Relaxed crystal structures

Sc2WAlC2 (P63/mmc), relaxed in r2SCAN:
{"group": "P6_3/mmc", "cell": {"a": 3.165, "c": 19.765}, "sites": [["W", "2a", 0, 0, 0], ["Sc", "4f", "1/3", "2/3", 0.1253], ["Al", "2b", 0, 0, 0.25], ["C", "4f", "1/3", "2/3", 0.562]]}

Sc2TaAlC2 (P63/mmc), relaxed in PBEsol:
{"group": "P6_3/mmc", "cell": {"a": 3.181, "c": 19.929}, "sites": [["Ta", "2a", 0, 0, 0], ["Sc", "4f", "1/3", "2/3", 0.1265], ["Al", "2b", 0, 0, 0.25], ["C", "4f", "1/3", "2/3", 0.5638]]}

Sc2ZrAlC2 (P63/mmc), relaxed in PBEsol:
{"group": "P6_3/mmc", "cell": {"a": 3.272, "c": 20.436}, "sites": [["Zr", "2a", 0, 0, 0], ["Sc", "4f", "1/3", "2/3", 0.1262], ["Al", "2b", 0, 0, 0.25], ["C", "4f", "1/3", "2/3", 0.5679]]}

Sc2WAlC2 (P63/mmc), relaxed in r2SCAN:
{"group": "P6_3/mmc", "cell": {"a": 3.136, "c": 20.024}, "sites": [["Al", "2a", 0, 0, 0], ["Sc", "4f", "1/3", "2/3", 0.1242], ["W", "2b", 0, 0, 0.25], ["C", "4f", "1/3", "2/3", 0.6872]]}

ScTa2AlC2 (P63/mmc), relaxed in PBEsol:
{"group": "P6_3/mmc", "cell": {"a": 3.143, "c": 19.032}, "sites": [["Sc", "2a", 0, 0, 0], ["Ta", "4f", "1/3", "2/3", 0.1333], ["Al", "2b", 0, 0, 0.25], ["C", "4f", "1/3", "2/3", 0.5749]]}

ScNb2AlC2 (P63/mmc), relaxed in r2SCAN:
{"group": "P6_3/mmc", "cell": {"a": 3.175, "c": 19.214}, "sites": [["Sc", "2a", 0, 0, 0], ["Nb", "4f", "1/3", "2/3", 0.1332], ["Al", "2b", 0, 0, 0.25], ["C", "4f", "1/3", "2/3", 0.5751]]}

CaNb2AlC2 (P63/mmc), relaxed in r2SCAN:
{"group": "P6_3/mmc", "cell": {"a": 3.239, "c": 20.108}, "sites": [["Ca", "2a", 0, 0, 0], ["Nb", "4f", "1/3", "2/3", 0.1375], ["Al", "2b", 0, 0, 0.25], ["C", "4f", "1/3", "2/3", 0.5878]]}

LuNb2AlC2 (P63/mmc), relaxed in r2SCAN:
{"group": "P6_3/mmc", "cell": {"a": 3.218, "c": 19.461}, "sites": [["Lu", "2a", 0, 0, 0], ["Nb", "4f", "1/3", "2/3", 0.1356], ["Al", "2b", 0, 0, 0.25], ["C", "4f", "1/3", "2/3", 0.5788]]}
